Relaxed structures from a DFT study of a free-standing (110) film of 12 cation layers cut from tetragonal (P42/nmc) HfO2; indexed on a 3.6 × 3.6 × 5.2 Å cell, bare

They can include metastable forms, forms that only their symmetry keeps from distorting, and reference structures, such as a clean host or a free molecule. Many lattices were held, and may come from another functional. Learned potentials proposed many of the starting structures, and made any amorphous part.

A film (24 Hf and 48 O atoms), relaxed in r2SCAN+rVV10:
72
Lattice="5.0421 0 0 0 5.1571 0 0 0 44.7" pbc="T T F"
O 1.533 3.816 6.983
O 4 1.401 7.184
Hf 2.716 5.117 7.903
Hf 0.273 2.619 8.078
O 4.239 4.197 8.767
O 1.586 1.259 8.969
O 1.626 3.872 9.543
O 4.274 1.717 9.87
Hf 0.322 0.026 10.453
Hf 2.732 2.643 10.775
O 3.736 4.386 11.368
O 1.37 1.326 11.723
O 1.341 3.922 12.081
O 3.727 1.843 12.514
Hf 2.69 0.051 13.063
Hf 0.327 2.649 13.39
O 4.359 4.444 13.951
O 1.684 1.355 14.393
O 1.7 3.939 14.639
O 4.363 1.886 15.126
Hf 0.334 0.064 15.658
Hf 2.689 2.654 15.99
O 3.69 4.476 16.534
O 1.327 1.363 17.016
O 1.312 3.944 17.209
O 3.69 1.91 17.727
Hf 2.684 0.077 18.244
Hf 0.332 2.655 18.588
O 4.377 4.489 19.124
O 1.699 1.376 19.622
O 1.723 3.967 19.765
O 4.4 1.946 20.346
Hf 0.354 0.06 20.833
Hf 2.677 2.702 21.16
O 3.634 4.627 21.693
O 1.405 1.297 22.221
O 1.189 3.873 22.331
O 3.593 2.255 22.931
Hf 2.771 0.154 23.409
Hf 0.394 2.505 23.743
O 4.604 0.476 24.223
O 1.981 3.949 24.817
O 1.77 1.362 24.958
O 4.497 3.319 25.376
Hf 0.531 5.051 25.968
Hf 2.827 2.566 26.324
O 4.237 1.133 26.844
O 1.28 3.597 27.355
O 1.665 0.989 27.577
O 3.676 3.384 28.061
Hf 0.154 2.071 28.553
Hf 2.363 4.673 28.964
O 3.94 0.751 29.426
O 0.824 3.554 29.937
O 1.274 1.025 30.227
O 3.181 3.872 30.756
Hf 4.773 5.092 31.2
Hf 1.939 2.516 31.596
O 3.546 1.304 32.031
O 0.415 3.622 32.55
O 0.859 0.994 32.902
O 2.765 3.294 33.401
Hf 4.344 2.074 33.855
Hf 1.539 4.662 34.225
O 3.146 0.696 34.688
O 0.081 3.512 35.135
O 0.435 0.992 35.653
O 2.459 3.799 36.016
Hf 3.92 5.045 36.573
Hf 1.226 2.518 36.804
O 2.749 1.267 37.417
O 0.01 3.793 37.717

A film (24 Hf and 48 O atoms), relaxed in r2SCAN+rVV10:
72
Lattice="5.0421 0 0 0 5.1571 0 0 0 44.1" pbc="T T F"
O 4.397 1.799 7.002
O 1.88 4.373 7.002
Hf 3.177 0.539 7.898
Hf 0.662 3.111 7.9
O 1.734 1.635 8.791
O 4.268 4.232 8.766
O 4.08 1.43 9.681
O 1.557 3.991 9.679
Hf 2.584 2.479 10.633
Hf 0.068 5.065 10.602
O 1.367 1.162 11.606
O 3.879 3.797 11.589
O 3.854 1.2 12.17
O 1.353 3.73 12.159
Hf 0.04 2.518 13.144
Hf 2.552 5.094 13.209
O 1.317 1.336 14.24
O 3.762 3.649 14.232
O 3.769 1.069 14.671
O 1.294 3.92 14.65
Hf 2.542 2.503 15.724
Hf 0.025 5.079 15.728
O 1.31 1.023 16.857
O 3.759 3.996 16.852
O 3.765 1.444 17.138
O 1.302 3.579 17.126
Hf 2.538 5.088 18.24
Hf 0.017 2.51 18.281
O 1.294 1.446 19.459
O 3.776 3.57 19.458
O 3.777 0.956 19.592
O 1.292 4.059 19.588
Hf 2.536 2.508 20.762
Hf 0.015 5.086 20.812
O 1.275 0.982 22.05
O 3.797 1.492 22.049
O 1.275 3.525 22.049
O 3.796 4.034 22.05
Hf 0.014 2.508 23.337
Hf 2.535 5.086 23.287
O 3.814 0.956 24.506
O 1.258 4.058 24.511
O 1.255 1.445 24.64
O 3.816 3.569 24.642
Hf 2.532 2.509 25.818
Hf 0.012 5.087 25.859
O 3.827 1.442 26.961
O 1.248 3.579 26.972
O 1.239 1.023 27.244
O 3.834 3.994 27.248
Hf 0.008 2.502 28.375
Hf 2.526 5.078 28.372
O 3.822 1.07 29.428
O 1.256 3.918 29.448
O 1.233 1.333 29.86
O 3.829 3.649 29.868
Hf 5.04 5.094 30.89
Hf 2.51 2.517 30.956
O 3.734 1.194 31.929
O 1.191 3.724 31.939
O 1.179 1.156 32.494
O 3.707 3.789 32.513
Hf 5.005 2.473 33.466
Hf 2.478 5.06 33.499
O 3.509 1.424 34.419
O 0.989 3.986 34.421
O 0.812 1.63 35.309
O 3.319 4.228 35.335
Hf 4.41 0.536 36.203
Hf 1.883 3.108 36.201
O 3.191 1.796 37.098
O 0.665 4.369 37.097

A film (24 Hf and 48 O atoms), relaxed in r2SCAN+rVV10:
72
Lattice="5.0421 0 0 0 5.1571 0 0 0 44.9" pbc="T T F"
O 3.552 1.073 6.987
O 0.782 3.588 7.339
Hf 2.341 2.353 7.903
Hf 4.667 4.996 8.158
O 1.127 1.048 8.669
O 3.099 3.892 9.071
O 3.494 1.381 9.559
O 0.358 4.249 10.096
Hf 2.03 0.22 10.476
Hf 4.245 2.801 10.872
O 0.845 1.659 11.244
O 2.674 3.885 11.819
O 3.163 1.235 12.132
O 4.973 3.463 12.782
Hf 1.631 2.356 13.095
Hf 3.813 4.947 13.517
O 0.465 0.875 13.827
O 2.256 3.837 14.485
O 2.767 1.34 14.731
O 4.541 4.308 15.434
Hf 1.218 0.22 15.711
Hf 3.394 2.794 16.139
O 0.071 1.736 16.415
O 1.839 3.908 17.118
O 2.358 1.242 17.337
O 4.116 3.412 18.062
Hf 0.804 2.364 18.321
Hf 2.979 4.944 18.753
O 4.71 0.83 19.011
O 1.423 3.826 19.736
O 1.947 1.338 19.944
O 3.699 4.335 20.678
Hf 0.392 0.217 20.93
Hf 2.566 2.794 21.362
O 4.301 1.757 21.614
O 1.011 3.915 22.347
O 1.535 1.245 22.553
O 3.286 3.404 23.286
Hf 5.022 2.366 23.538
Hf 2.154 4.944 23.971
O 3.889 0.826 24.222
O 0.598 3.823 24.956
O 1.123 1.335 25.164
O 2.878 4.331 25.889
Hf 4.609 0.217 26.148
Hf 1.742 2.797 26.579
O 3.472 1.748 26.839
O 0.188 3.919 27.563
O 0.708 1.253 27.783
O 2.476 3.425 28.485
Hf 4.195 2.368 28.762
Hf 1.329 4.942 29.19
O 3.049 0.853 29.466
O 4.822 3.822 30.17
O 0.291 1.324 30.415
O 2.082 4.288 31.074
Hf 3.777 0.215 31.384
Hf 0.917 2.806 31.805
O 2.617 1.699 32.117
O 4.427 3.927 32.768
O 4.916 1.277 33.081
O 1.703 3.502 33.656
Hf 3.345 2.362 34.028
Hf 0.519 4.942 34.424
O 2.191 0.912 34.804
O 4.098 3.781 35.341
O 4.493 1.27 35.829
O 1.423 4.114 36.231
Hf 2.924 0.166 36.742
Hf 0.208 2.809 36.996
O 1.767 1.574 37.561
O 4.04 4.09 37.913
